Relaxed crystal structures

Rh2P (Fm-3m), relaxed in r2SCAN+rVV10:
{"group": "Fm-3m", "cell": {"a": 5.493}, "sites": [["P", "4a", 0, 0, 0], ["Rh", "8c", 0.25, 0.25, 0.25]]}

CeP (Fm-3m), no spin, relaxed in r2SCAN+rVV10:
{"group": "Fm-3m", "cell": {"a": 5.768}, "sites": [["Ce", "4a", 0, 0, 0], ["P", "4b", 0.5, 0.5, 0.5]]}

BaP (Fm-3m), relaxed in r2SCAN+rVV10:
{"group": "Fm-3m", "cell": {"a": 6.558}, "sites": [["Ba", "4a", 0, 0, 0], ["P", "4b", 0.5, 0.5, 0.5]]}

La2P (Fm-3m), relaxed in r2SCAN+rVV10:
{"group": "Fm-3m", "cell": {"a": 7.018}, "sites": [["P", "4a", 0, 0, 0], ["La", "8c", 0.25, 0.25, 0.25]]}
